Relaxed structures from a DFT study of the etch step (*O)3Si(CH3) + HF(g) + H2O(g) → (*O)3SiF + CH4(g) + H2O(g) (HF replacing CH3, with H2O as the proton's relay) on amorphous SiO2 with 4.1 Si-CH3 per nm²

They can include metastable forms, forms that only their symmetry keeps from distorting, and reference structures, such as a clean host or a free molecule. Many lattices were held, and may come from another functional. Learned potentials proposed many of the starting structures, and made any amorphous part.

A slab (6 C, 1 F, 27 H, 55 O and 29 Si atoms), relaxed in r2SCAN+rVV10 with the first 34 atoms held:
118
Lattice="12.0481 0 0 -0.1842 12.0409 0 0 0 27.5" pbc="T T F"
H 6.495 8.504 6
H 1.397 2.37 6.221
H 5.891 4.253 6.189
H 11.44 11.547 6.235
O 0.269 11.591 6.618
O 0.771 2.226 6.933
O 8.161 3.645 7.092
H 10.633 4.226 7.212
Si 6.606 3.958 7.436
Si 6.571 8.685 7.449
Si 0.771 0.764 7.654
O 7.192 10.182 7.743
H 2.94 4.14 7.884
Si 9.444 3.98 8.027
O 5.941 2.668 8.148
O 7.549 7.546 8.092
O 5.076 8.57 8.086
O 2.237 0.405 8.21
O 6.488 5.182 8.481
O 9.145 0.083 8.704
O 11.695 0.874 8.784
O 9.067 5.368 8.81
O 3.884 10.753 8.875
O 9.703 2.679 8.951
Si 7.654 6.183 8.968
Si 7.948 10.878 9
Si 3.326 0.06 9.347
Si 10.2 1.178 9.301
Si 4.285 9.267 9.312
O 8.806 9.659 9.647
O 2.968 8.441 9.835
O 6.863 11.426 10.101
O 5.329 9.28 10.562
O 2.308 11.819 10.685
Si 2.996 4.305 9.334
O 2.987 5.9 9.476
O 4.469 1.165 9.66
Si 5.355 2.52 9.665
O 4.367 3.747 9.988
O 1.779 3.626 10.169
O 7.332 6.454 10.529
Si 2.849 7.029 10.593
O 6.516 2.623 10.81
O 10.333 1.086 10.902
Si 9.223 9.486 11.205
O 1.42 6.817 11.335
O 10.701 10.053 11.438
O 11.711 3.273 11.584
O 4.147 7.026 11.581
Si 1.283 3.341 11.688
O 9.045 7.974 11.717
Si 7.105 11.454 11.71
O 9.018 3.144 11.819
Si 10.442 2.334 11.933
Si 4.981 8.395 11.914
Si 7.574 2.406 12.019
Si 7.706 7.088 11.966
Si 2.029 0.32 12.132
O 7.926 0.839 12.065
O 8.201 10.353 12.095
O 1.978 1.956 12.218
O 0.34 11.861 12.36
O 6.423 7.96 12.514
O 1.661 4.597 12.681
O 5.881 11.223 12.741
Si 1.171 6.159 12.805
O 3.968 9.248 12.844
Si 11.459 10.612 12.75
O 8.06 5.993 13.078
O 0.337 9.362 13.189
O 2.801 11.667 13.248
O 10.734 1.775 13.408
O 11.722 6.209 13.438
O 7.047 2.721 13.529
O 1.958 7.205 13.794
Si 3.384 10.305 13.93
O 10.414 11.197 13.865
H 10.399 4.311 14.182
H 8.918 3.447 14.306
Si 1.164 8.551 14.323
Si 5.997 11.183 14.402
Si 10.323 0.656 14.507
Si 8.579 5.847 14.63
H 7.122 9.071 14.697
H 8.325 10.351 14.694
O 8.757 0.968 14.848
C 9.477 4.244 14.764
O 6.207 0.666 14.93
Si 7.347 1.8 14.876
O 2.268 9.585 14.864
O 4.571 10.648 14.945
Si 11.33 6.646 15.005
O 9.738 6.966 14.991
C 7.325 10.09 15.035
O 0.064 8.044 15.387
H 6.305 5.46 15.495
H 6.772 7.155 15.641
C 7.132 6.128 15.746
H 0.355 0.747 15.791
H 9.733 3.986 15.792
H -0.048 4.389 15.836
C 11.337 0.822 16.028
H 7.307 10.098 16.129
C 11.964 5.407 16.223
C 7.109 2.758 16.432
H 6.104 3.193 16.398
H 11.163 1.782 16.521
H 0.933 5.704 16.494
H 7.844 3.537 16.619
H 11.099 0.025 16.737
H 7.419 5.976 16.79
H 11.361 5.404 17.135
H 7.142 2.033 17.252
F 9.343 4.737 18.233
H 6.552 3.958 18.454
H 8.497 4.633 18.667
O 7.005 4.375 19.199
H 6.491 5.16 19.415

A slab (6 C, 1 F, 27 H, 55 O and 29 Si atoms), relaxed in r2SCAN+rVV10 with the first 34 atoms held:
118
Lattice="12.0481 0 0 -0.1842 12.0409 0 0 0 27.5" pbc="T T F"
H 6.495 8.504 6
H 1.397 2.37 6.221
H 5.891 4.253 6.189
H 11.44 11.547 6.235
O 0.269 11.591 6.618
O 0.771 2.226 6.933
O 8.161 3.645 7.092
H 10.633 4.226 7.212
Si 6.606 3.958 7.436
Si 6.571 8.685 7.449
Si 0.771 0.764 7.654
O 7.192 10.182 7.743
H 2.94 4.14 7.884
Si 9.444 3.98 8.027
O 5.941 2.668 8.148
O 7.549 7.546 8.092
O 5.076 8.57 8.086
O 2.237 0.405 8.21
O 6.488 5.182 8.481
O 9.145 0.083 8.704
O 11.695 0.874 8.784
O 9.067 5.368 8.81
O 3.884 10.753 8.875
O 9.703 2.679 8.951
Si 7.654 6.183 8.968
Si 7.948 10.878 9
Si 3.326 0.06 9.347
Si 10.2 1.178 9.301
Si 4.285 9.267 9.312
O 8.806 9.659 9.647
O 2.968 8.441 9.835
O 6.863 11.426 10.101
O 5.329 9.28 10.562
O 2.308 11.819 10.685
Si 3.001 4.309 9.334
O 2.993 5.902 9.483
O 4.469 1.164 9.659
Si 5.352 2.519 9.66
O 4.369 3.748 9.988
O 1.783 3.626 10.162
O 7.332 6.45 10.53
Si 2.845 7.033 10.598
O 6.523 2.621 10.792
O 10.344 1.086 10.899
Si 9.213 9.48 11.209
O 1.414 6.819 11.333
O 10.687 10.053 11.451
O 11.714 3.284 11.565
O 4.137 7.037 11.595
Si 1.285 3.346 11.681
O 9.042 7.968 11.719
Si 7.106 11.461 11.712
O 9.031 3.15 11.796
Si 10.455 2.34 11.921
Si 4.984 8.4 11.92
O 7.957 0.841 12.039
Si 7.593 2.405 11.982
Si 7.704 7.077 11.973
Si 2.021 0.323 12.128
O 8.181 10.341 12.099
O 1.971 1.958 12.21
O 0.334 11.859 12.349
O 6.424 7.958 12.514
O 1.657 4.602 12.672
Si 1.167 6.162 12.806
Si 11.459 10.611 12.754
O 5.891 11.29 12.768
O 3.999 9.272 12.862
O 8.048 5.983 13.086
O 0.338 9.364 13.194
O 2.79 11.674 13.247
O 10.754 1.782 13.394
O 11.721 6.209 13.443
O 7.054 2.71 13.492
O 1.961 7.209 13.788
Si 3.384 10.322 13.939
O 10.428 11.206 13.878
H 4.34 4.329 14.087
H 4.045 2.576 14.191
H 8.948 3.458 14.198
H 10.443 4.301 14.201
Si 1.166 8.549 14.327
Si 5.993 11.219 14.431
Si 10.357 0.672 14.504
Si 8.578 5.815 14.638
C 4.012 3.518 14.739
C 9.493 4.218 14.731
H 7.079 9.083 14.722
H 8.306 10.343 14.699
O 8.781 0.979 14.832
Si 7.386 1.792 14.804
O 2.274 9.583 14.863
O 6.239 0.701 14.995
Si 11.317 6.642 15.01
O 9.724 6.955 14.99
O 4.554 10.711 14.958
H 2.99 3.71 15.066
C 7.305 10.101 15.05
O 0.065 8.035 15.387
H 4.667 3.453 15.608
H 6.378 5.259 15.555
H 6.696 6.992 15.702
H 0.371 0.823 15.808
H 9.687 3.898 15.754
H 0.076 4.42 15.772
C 7.148 5.999 15.785
C 11.349 0.875 16.031
F 7.305 2.758 16.062
H 7.298 10.115 16.145
C 11.915 5.388 16.233
H 11.141 1.837 16.508
H 0.793 5.756 16.684
H 11.12 0.085 16.751
H 7.468 5.853 16.821
H 11.192 5.217 17.035
H 8.403 3.369 17.596
O 9.181 3.724 18.044
H 9.028 3.557 18.978

A slab (6 C, 1 F, 27 H, 55 O and 29 Si atoms), relaxed in r2SCAN+rVV10 with the first 34 atoms held:
118
Lattice="12.0481 0 0 -0.1842 12.0409 0 0 0 27.5" pbc="T T F"
H 6.495 8.504 6
H 1.397 2.37 6.221
H 5.891 4.253 6.189
H 11.44 11.547 6.235
O 0.269 11.591 6.618
O 0.771 2.226 6.933
O 8.161 3.645 7.092
H 10.633 4.226 7.212
Si 6.606 3.958 7.436
Si 6.571 8.685 7.449
Si 0.771 0.764 7.654
O 7.192 10.182 7.743
H 2.94 4.14 7.884
Si 9.444 3.98 8.027
O 5.941 2.668 8.148
O 7.549 7.546 8.092
O 5.076 8.57 8.086
O 2.237 0.405 8.21
O 6.488 5.182 8.481
O 9.145 0.083 8.704
O 11.695 0.874 8.784
O 9.067 5.368 8.81
O 3.884 10.753 8.875
O 9.703 2.679 8.951
Si 7.654 6.183 8.968
Si 7.948 10.878 9
Si 3.326 0.06 9.347
Si 10.2 1.178 9.301
Si 4.285 9.267 9.312
O 8.806 9.659 9.647
O 2.968 8.441 9.835
O 6.863 11.426 10.101
O 5.329 9.28 10.562
O 2.308 11.819 10.685
Si 3.004 4.297 9.335
O 2.995 5.892 9.486
O 4.477 1.162 9.618
Si 5.365 2.51 9.672
O 4.368 3.74 10.002
O 1.775 3.631 10.168
O 7.319 6.457 10.527
Si 2.846 7.031 10.589
O 6.577 2.68 10.757
O 10.329 1.084 10.902
Si 9.226 9.488 11.203
O 1.409 6.817 11.322
O 10.714 10.024 11.436
O 11.679 3.306 11.563
O 4.142 7.02 11.59
Si 1.245 3.334 11.669
O 9.037 7.976 11.718
Si 7.095 11.449 11.712
O 9.017 3.141 11.818
Si 10.432 2.336 11.929
Si 4.975 8.407 11.92
Si 7.565 2.412 12.015
Si 7.7 7.091 11.961
Si 2.026 0.322 12.132
O 7.89 0.841 12.071
O 8.22 10.371 12.091
O 1.911 1.96 12.229
O 0.328 11.862 12.319
F 4.649 1.716 12.444
O 6.414 7.953 12.517
O 1.645 4.602 12.677
H 4.851 4.678 12.684
Si 11.466 10.614 12.737
O 5.885 11.158 12.738
H 4.55 2.612 12.809
Si 1.134 6.173 12.789
O 3.949 9.239 12.85
O 8.046 5.978 13.059
H 3.462 4.334 13.231
O 0.36 9.377 13.19
O 4.398 4.078 13.291
O 2.735 11.632 13.271
O 10.758 1.779 13.399
O 11.685 6.215 13.414
O 7.082 2.756 13.533
O 1.932 7.188 13.794
Si 3.371 10.299 13.945
O 10.423 11.198 13.854
H 10.406 4.332 14.16
H 8.944 3.438 14.28
Si 1.16 8.551 14.329
Si 5.993 11.183 14.397
Si 10.334 0.659 14.495
Si 8.551 5.829 14.615
C 9.486 4.244 14.742
H 7.115 9.068 14.72
H 8.316 10.35 14.712
O 8.773 0.98 14.833
O 6.224 0.67 14.897
Si 7.356 1.813 14.874
O 2.281 9.548 14.893
O 4.562 10.661 14.945
Si 11.295 6.656 14.984
O 9.703 6.96 14.985
C 7.314 10.09 15.05
H 6.281 5.392 15.426
O 0.035 8.045 15.37
H 6.702 7.1 15.574
C 7.083 6.082 15.702
H 0.371 0.679 15.776
H 9.751 3.968 15.762
H -0.007 4.407 15.79
C 11.36 0.821 16.01
H 7.293 10.106 16.144
C 11.939 5.412 16.201
C 7.126 2.743 16.443
H 11.241 1.807 16.468
H 6.122 3.177 16.455
H 0.877 5.746 16.535
H 7.843 3.533 16.649
H 11.081 0.067 16.75
H 7.313 5.944 16.761
H 11.301 5.352 17.088
H 7.175 2.014 17.257

A slab (6 C, 1 F, 27 H, 55 O and 29 Si atoms), relaxed in r2SCAN+rVV10 with the first 34 atoms held:
118
Lattice="12.0481 0 0 -0.1842 12.0409 0 0 0 27.5" pbc="T T F"
H 6.495 8.504 6
H 1.397 2.37 6.221
H 5.891 4.253 6.189
H 11.44 11.547 6.235
O 0.269 11.591 6.618
O 0.771 2.226 6.933
O 8.161 3.645 7.092
H 10.633 4.226 7.212
Si 6.606 3.958 7.436
Si 6.571 8.685 7.449
Si 0.771 0.764 7.654
O 7.192 10.182 7.743
H 2.94 4.14 7.884
Si 9.444 3.98 8.027
O 5.941 2.668 8.148
O 7.549 7.546 8.092
O 5.076 8.57 8.086
O 2.237 0.405 8.21
O 6.488 5.182 8.481
O 9.145 0.083 8.704
O 11.695 0.874 8.784
O 9.067 5.368 8.81
O 3.884 10.753 8.875
O 9.703 2.679 8.951
Si 7.654 6.183 8.968
Si 7.948 10.878 9
Si 3.326 0.06 9.347
Si 10.2 1.178 9.301
Si 4.285 9.267 9.312
O 8.806 9.659 9.647
O 2.968 8.441 9.835
O 6.863 11.426 10.101
O 5.329 9.28 10.562
O 2.308 11.819 10.685
Si 3.003 4.295 9.335
O 2.991 5.891 9.489
O 4.478 1.16 9.614
Si 5.363 2.511 9.671
O 4.365 3.737 10.004
O 1.773 3.626 10.165
O 7.319 6.46 10.526
Si 2.846 7.031 10.591
O 6.579 2.68 10.75
O 10.329 1.087 10.903
Si 9.227 9.488 11.203
O 1.408 6.819 11.326
O 10.716 10.021 11.438
O 11.683 3.308 11.569
O 4.139 7.024 11.593
Si 1.25 3.333 11.669
O 9.034 7.977 11.723
Si 7.095 11.448 11.712
O 9.017 3.142 11.821
Si 10.434 2.339 11.93
Si 4.972 8.409 11.921
Si 7.563 2.414 12.009
Si 7.696 7.094 11.961
Si 2.027 0.322 12.133
O 7.883 0.843 12.076
O 8.225 10.375 12.091
O 1.915 1.96 12.231
O 0.327 11.864 12.318
F 4.651 1.663 12.416
O 6.411 7.956 12.52
O 1.662 4.6 12.673
Si 11.464 10.617 12.739
O 5.888 11.146 12.737
Si 1.144 6.169 12.792
H 4.522 2.515 12.868
O 3.945 9.241 12.85
H 4.968 4.524 13.056
O 8.037 5.979 13.061
O 0.357 9.38 13.198
H 3.464 4.268 13.283
O 2.73 11.631 13.277
O 10.756 1.784 13.402
O 11.698 6.199 13.425
O 7.067 2.766 13.523
O 4.349 3.92 13.484
O 1.937 7.19 13.795
Si 3.37 10.299 13.947
O 10.418 11.204 13.852
H 10.398 4.325 14.181
H 8.926 3.447 14.282
Si 1.162 8.551 14.33
Si 5.993 11.18 14.394
Si 10.324 0.663 14.493
Si 8.552 5.839 14.615
H 7.121 9.073 14.725
H 8.319 10.357 14.721
O 8.763 0.991 14.829
C 9.471 4.246 14.752
O 6.215 0.672 14.883
Si 7.342 1.818 14.864
O 2.283 9.546 14.897
O 4.564 10.657 14.946
Si 11.3 6.653 14.988
O 9.708 6.965 14.976
C 7.317 10.095 15.056
O 0.042 8.04 15.373
H 6.289 5.409 15.479
H 6.702 7.123 15.565
C 7.093 6.112 15.712
H 0.356 0.699 15.781
H 9.72 3.965 15.775
H 11.975 4.399 15.855
C 11.342 0.821 16.015
H 7.289 10.112 16.149
C 11.921 5.422 16.227
C 7.092 2.747 16.432
H 6.072 3.139 16.445
H 11.205 1.798 16.487
H 0.877 5.73 16.531
H 7.778 3.565 16.631
H 11.073 0.051 16.743
H 7.346 6.006 16.771
H 11.297 5.424 17.127
H 7.172 2.024 17.249

A slab (6 C, 1 F, 27 H, 55 O and 29 Si atoms), relaxed in r2SCAN+rVV10 with the first 34 atoms held:
118
Lattice="12.0481 0 0 -0.1842 12.0409 0 0 0 27.5" pbc="T T F"
H 6.495 8.504 6
H 1.397 2.37 6.221
H 5.891 4.253 6.189
H 11.44 11.547 6.235
O 0.269 11.591 6.618
O 0.771 2.226 6.933
O 8.161 3.645 7.092
H 10.633 4.226 7.212
Si 6.606 3.958 7.436
Si 6.571 8.685 7.449
Si 0.771 0.764 7.654
O 7.192 10.182 7.743
H 2.94 4.14 7.884
Si 9.444 3.98 8.027
O 5.941 2.668 8.148
O 7.549 7.546 8.092
O 5.076 8.57 8.086
O 2.237 0.405 8.21
O 6.488 5.182 8.481
O 9.145 0.083 8.704
O 11.695 0.874 8.784
O 9.067 5.368 8.81
O 3.884 10.753 8.875
O 9.703 2.679 8.951
Si 7.654 6.183 8.968
Si 7.948 10.878 9
Si 3.326 0.06 9.347
Si 10.2 1.178 9.301
Si 4.285 9.267 9.312
O 8.806 9.659 9.647
O 2.968 8.441 9.835
O 6.863 11.426 10.101
O 5.329 9.28 10.562
O 2.308 11.819 10.685
Si 2.995 4.305 9.335
O 2.988 5.899 9.477
O 4.471 1.163 9.659
Si 5.354 2.52 9.666
O 4.365 3.746 9.987
O 1.777 3.626 10.169
O 7.336 6.454 10.529
Si 2.85 7.029 10.594
O 6.513 2.623 10.813
O 10.335 1.086 10.901
Si 9.226 9.486 11.204
O 1.424 6.817 11.339
O 10.704 10.054 11.44
O 11.713 3.27 11.593
O 4.151 7.028 11.579
Si 1.286 3.341 11.691
O 9.053 7.974 11.714
Si 7.112 11.459 11.708
O 9.018 3.147 11.815
Si 10.439 2.335 11.933
Si 4.99 8.391 11.915
Si 7.574 2.409 12.02
Si 7.715 7.085 11.965
Si 2.027 0.322 12.131
O 7.932 0.842 12.061
O 8.202 10.353 12.095
O 1.981 1.955 12.214
O 0.34 11.862 12.368
O 6.435 7.96 12.511
O 1.667 4.597 12.678
O 5.887 11.236 12.742
Si 1.182 6.157 12.81
Si 11.459 10.612 12.754
O 3.995 9.246 12.864
O 8.078 5.99 13.074
O 0.336 9.364 13.201
O 2.805 11.658 13.235
O 10.714 1.769 13.41
O 11.731 6.204 13.445
O 7.05 2.72 13.532
O 1.964 7.213 13.791
Si 3.384 10.306 13.929
O 10.407 11.191 13.867
H 10.403 4.309 14.168
H 8.927 3.435 14.292
Si 1.168 8.549 14.329
Si 5.998 11.194 14.396
Si 10.308 0.648 14.505
Si 8.574 5.836 14.632
H 7.079 9.078 14.736
H 8.312 10.329 14.683
O 8.737 0.944 14.846
C 9.483 4.235 14.751
O 6.183 0.69 14.927
Si 7.354 1.824 14.895
O 2.271 9.589 14.867
O 4.56 10.692 14.95
Si 11.338 6.638 15.01
O 9.744 6.945 15.008
C 7.313 10.099 15.045
H 4.448 1.235 15.403
O 0.069 8.037 15.393
H 6.283 5.451 15.463
C 7.121 6.098 15.735
H 6.774 7.132 15.654
H 0.347 0.736 15.763
O 3.632 1.631 15.763
H 9.748 3.962 15.772
H -0.066 4.371 15.838
C 11.335 0.828 16.018
H 3.821 3.183 15.983
F 4.001 4.115 16.126
H 7.309 10.133 16.139
C -0.069 5.391 16.221
H 6.223 3.368 16.408
H 11.184 1.803 16.489
C 7.128 2.756 16.46
H 0.965 5.656 16.464
H 3.447 1.13 16.564
H 11.096 0.053 16.75
H 7.959 3.394 16.75
H 7.365 5.917 16.785
H 6.976 2.013 17.249
H 11.408 5.408 17.154

A slab (6 C, 1 F, 27 H, 55 O and 29 Si atoms), relaxed in r2SCAN+rVV10 with the first 34 atoms held:
118
Lattice="12.0481 0 0 -0.1842 12.0409 0 0 0 27.5" pbc="T T F"
H 6.495 8.504 6
H 1.397 2.37 6.221
H 5.891 4.253 6.189
H 11.44 11.547 6.235
O 0.269 11.591 6.618
O 0.771 2.226 6.933
O 8.161 3.645 7.092
H 10.633 4.226 7.212
Si 6.606 3.958 7.436
Si 6.571 8.685 7.449
Si 0.771 0.764 7.654
O 7.192 10.182 7.743
H 2.94 4.14 7.884
Si 9.444 3.98 8.027
O 5.941 2.668 8.148
O 7.549 7.546 8.092
O 5.076 8.57 8.086
O 2.237 0.405 8.21
O 6.488 5.182 8.481
O 9.145 0.083 8.704
O 11.695 0.874 8.784
O 9.067 5.368 8.81
O 3.884 10.753 8.875
O 9.703 2.679 8.951
Si 7.654 6.183 8.968
Si 7.948 10.878 9
Si 3.326 0.06 9.347
Si 10.2 1.178 9.301
Si 4.285 9.267 9.312
O 8.806 9.659 9.647
O 2.968 8.441 9.835
O 6.863 11.426 10.101
O 5.329 9.28 10.562
O 2.308 11.819 10.685
Si 3.008 4.314 9.329
O 3.016 5.908 9.462
O 4.469 1.164 9.658
Si 5.359 2.516 9.668
O 4.365 3.741 9.991
O 1.775 3.661 10.165
O 7.333 6.456 10.528
Si 2.864 7.027 10.589
O 6.514 2.622 10.815
O 10.34 1.09 10.902
Si 9.224 9.489 11.205
O 1.434 6.774 11.326
O 10.703 10.057 11.441
O 11.702 3.287 11.57
O 4.151 7.029 11.586
Si 1.271 3.337 11.667
O 9.05 7.976 11.714
Si 7.107 11.458 11.712
O 9.014 3.147 11.818
Si 10.436 2.341 11.93
Si 4.985 8.402 11.919
Si 7.57 2.406 12.031
Si 7.708 7.091 11.966
Si 2.032 0.319 12.134
O 7.933 0.841 12.059
O 8.204 10.356 12.095
O 1.972 1.961 12.2
O 0.346 11.86 12.364
O 6.429 7.967 12.512
O 1.663 4.571 12.711
O 5.885 11.227 12.743
Si 1.181 6.156 12.808
O 3.967 9.254 12.843
Si 11.458 10.616 12.754
O 8.065 5.999 13.077
O 0.331 9.359 13.193
O 2.808 11.675 13.246
O 10.751 1.788 13.403
O 11.735 6.186 13.448
O 7.049 2.724 13.536
O 1.965 7.209 13.783
Si 3.395 10.316 13.933
O 10.419 11.209 13.869
H 10.389 4.328 14.17
H 8.898 3.474 14.273
H 2.227 3.595 14.337
Si 1.175 8.557 14.322
Si 6.007 11.197 14.408
Si 10.325 0.671 14.503
Si 8.561 5.86 14.638
C 9.465 4.255 14.749
H 7.125 9.08 14.698
H 8.332 10.357 14.702
O 8.766 0.985 14.842
O 6.216 0.676 14.93
Si 7.348 1.823 14.907
O 2.272 9.594 14.859
O 4.579 10.656 14.945
Si 11.327 6.656 15.001
O 9.741 6.97 14.99
C 7.331 10.097 15.038
O 2.395 3.195 15.206
O 0.08 8.037 15.386
H 6.298 5.468 15.538
H 6.759 7.165 15.638
H 1.589 3.35 15.711
H 0.377 0.767 15.755
H 9.712 3.956 15.766
C 7.129 6.143 15.755
H 3.575 3.97 15.893
C 11.364 0.856 16.008
H 11.797 4.39 15.958
H 7.308 10.101 16.132
C 11.958 5.429 16.242
F 4.268 4.482 16.317
H 0.981 5.609 16.377
H 11.2 1.829 16.481
C 7.133 2.759 16.466
H 6.139 3.216 16.481
H 11.133 0.083 16.745
H 7.866 3.532 16.675
H 7.402 6.013 16.806
H 11.484 5.588 17.216
H 7.168 2.025 17.278

A slab (5 C, 1 F, 21 H, 54 O and 29 Si atoms), relaxed in r2SCAN+rVV10 with the first 34 atoms held:
110
Lattice="12.0481 0 0 -0.1842 12.0409 0 0 0 27.5" pbc="T T F"
H 6.495 8.504 6
H 1.397 2.37 6.221
H 5.891 4.253 6.189
H 11.44 11.547 6.235
O 0.269 11.591 6.618
O 0.771 2.226 6.933
O 8.161 3.645 7.092
H 10.633 4.226 7.212
Si 6.606 3.958 7.436
Si 6.571 8.685 7.449
Si 0.771 0.764 7.654
O 7.192 10.182 7.743
H 2.94 4.14 7.884
Si 9.444 3.98 8.027
O 5.941 2.668 8.148
O 7.549 7.546 8.092
O 5.076 8.57 8.086
O 2.237 0.405 8.21
O 6.488 5.182 8.481
O 9.145 0.083 8.704
O 11.695 0.874 8.784
O 9.067 5.368 8.81
O 3.884 10.753 8.875
O 9.703 2.679 8.951
Si 7.654 6.183 8.968
Si 7.948 10.878 9
Si 3.326 0.06 9.347
Si 10.2 1.178 9.301
Si 4.285 9.267 9.312
O 8.806 9.659 9.647
O 2.968 8.441 9.835
O 6.863 11.426 10.101
O 5.329 9.28 10.562
O 2.308 11.819 10.685
Si 3.003 4.309 9.334
O 2.997 5.903 9.481
O 4.469 1.164 9.659
Si 5.354 2.518 9.66
O 4.372 3.747 9.989
O 1.787 3.629 10.168
O 7.334 6.449 10.53
Si 2.848 7.032 10.597
O 6.527 2.62 10.789
O 10.347 1.09 10.9
Si 9.213 9.481 11.208
O 1.416 6.815 11.332
O 10.689 10.052 11.446
O 11.718 3.285 11.574
O 4.139 7.036 11.594
Si 1.29 3.345 11.687
O 9.045 7.968 11.718
Si 7.106 11.462 11.713
O 9.032 3.152 11.805
Si 10.456 2.342 11.925
Si 4.986 8.399 11.92
O 7.961 0.84 12.035
Si 7.593 2.404 11.985
Si 7.707 7.077 11.971
Si 2.023 0.322 12.129
O 8.181 10.34 12.098
O 1.977 1.957 12.215
O 0.333 11.864 12.346
O 6.427 7.956 12.513
O 1.666 4.6 12.681
Si 11.458 10.615 12.748
Si 1.168 6.159 12.804
O 5.891 11.292 12.768
O 3.999 9.267 12.864
O 8.059 5.981 13.082
O 0.342 9.371 13.19
O 2.786 11.665 13.246
O 10.752 1.784 13.401
O 11.717 6.201 13.435
O 7.046 2.707 13.49
O 1.954 7.208 13.789
Si 3.384 10.318 13.94
O 10.421 11.205 13.868
H 8.928 3.462 14.222
H 10.431 4.283 14.289
Si 1.163 8.552 14.323
Si 5.99 11.226 14.432
Si 10.343 0.666 14.5
Si 8.561 5.823 14.642
H 7.064 9.088 14.724
H 8.3 10.337 14.686
O 8.77 0.976 14.823
Si 7.376 1.8 14.816
C 9.457 4.217 14.776
O 2.273 9.58 14.865
O 6.228 0.706 14.996
Si 11.317 6.643 14.998
O 9.723 6.948 14.997
C 7.301 10.104 15.048
O 4.553 10.708 14.958
O 0.055 8.04 15.377
H 6.335 5.317 15.514
H 6.683 7.045 15.659
H 0.354 0.726 15.819
H 9.595 3.89 15.807
H -0.011 4.393 15.812
C 7.113 6.045 15.759
C 11.336 0.848 16.031
F 7.306 2.767 16.059
H 7.305 10.12 16.142
C 11.944 5.4 16.221
H 11.187 1.832 16.484
H 0.885 5.722 16.559
H 11.056 0.089 16.766
H 7.392 5.9 16.806
H 11.3 5.348 17.104

A slab (5 C, 1 F, 21 H, 54 O and 29 Si atoms), relaxed in r2SCAN+rVV10 with the first 34 atoms held:
110
Lattice="12.0481 0 0 -0.1842 12.0409 0 0 0 27.5" pbc="T T F"
H 6.495 8.504 6
H 1.397 2.37 6.221
H 5.891 4.253 6.189
H 11.44 11.547 6.235
O 0.269 11.591 6.618
O 0.771 2.226 6.933
O 8.161 3.645 7.092
H 10.633 4.226 7.212
Si 6.606 3.958 7.436
Si 6.571 8.685 7.449
Si 0.771 0.764 7.654
O 7.192 10.182 7.743
H 2.94 4.14 7.884
Si 9.444 3.98 8.027
O 5.941 2.668 8.148
O 7.549 7.546 8.092
O 5.076 8.57 8.086
O 2.237 0.405 8.21
O 6.488 5.182 8.481
O 9.145 0.083 8.704
O 11.695 0.874 8.784
O 9.067 5.368 8.81
O 3.884 10.753 8.875
O 9.703 2.679 8.951
Si 7.654 6.183 8.968
Si 7.948 10.878 9
Si 3.326 0.06 9.347
Si 10.2 1.178 9.301
Si 4.285 9.267 9.312
O 8.806 9.659 9.647
O 2.968 8.441 9.835
O 6.863 11.426 10.101
O 5.329 9.28 10.562
O 2.308 11.819 10.685
Si 3.002 4.309 9.334
O 2.994 5.903 9.481
O 4.469 1.164 9.659
Si 5.354 2.519 9.661
O 4.371 3.748 9.988
O 1.786 3.628 10.168
O 7.333 6.45 10.529
Si 2.847 7.032 10.598
O 6.527 2.621 10.79
O 10.347 1.09 10.9
Si 9.214 9.481 11.208
O 1.417 6.815 11.336
O 10.691 10.052 11.444
O 11.72 3.284 11.577
O 4.14 7.036 11.592
Si 1.291 3.345 11.688
O 9.045 7.968 11.717
Si 7.107 11.462 11.713
O 9.033 3.151 11.806
Si 10.457 2.341 11.927
Si 4.986 8.399 11.92
O 7.96 0.841 12.036
Si 7.593 2.404 11.985
Si 7.708 7.078 11.97
Si 2.025 0.322 12.129
O 8.183 10.341 12.098
O 1.979 1.957 12.216
O 0.335 11.863 12.349
O 6.428 7.955 12.514
O 1.67 4.599 12.682
Si 11.46 10.612 12.747
Si 1.172 6.157 12.809
O 5.892 11.289 12.767
O 3.999 9.266 12.864
O 8.062 5.979 13.078
O 0.344 9.367 13.186
O 2.79 11.667 13.246
O 10.753 1.78 13.401
O 11.723 6.195 13.445
O 7.047 2.708 13.491
O 1.957 7.208 13.793
Si 3.386 10.318 13.939
O 10.421 11.2 13.866
H 8.929 3.463 14.218
H 10.438 4.279 14.285
Si 1.165 8.553 14.322
Si 5.991 11.224 14.431
Si 10.343 0.662 14.499
Si 8.567 5.822 14.637
H 7.073 9.09 14.718
H 8.304 10.344 14.704
O 8.771 0.973 14.823
Si 7.377 1.798 14.815
C 9.464 4.217 14.771
O 2.273 9.582 14.865
O 6.228 0.705 14.993
Si 11.318 6.647 15.003
O 9.724 6.951 14.993
O 4.555 10.706 14.958
C 7.301 10.105 15.052
O 0.056 8.045 15.377
H 6.374 5.265 15.569
H 6.641 7.013 15.59
H 0.354 0.714 15.818
H 9.598 3.889 15.802
C 7.119 6.043 15.754
H 11.972 4.395 15.877
C 11.336 0.834 16.031
F 7.307 2.762 16.061
H 7.29 10.115 16.146
C 11.939 5.42 16.244
H 11.188 1.815 16.49
H 0.905 5.712 16.531
H 11.056 0.071 16.761
H 7.417 5.984 16.804
H 11.328 5.438 17.151
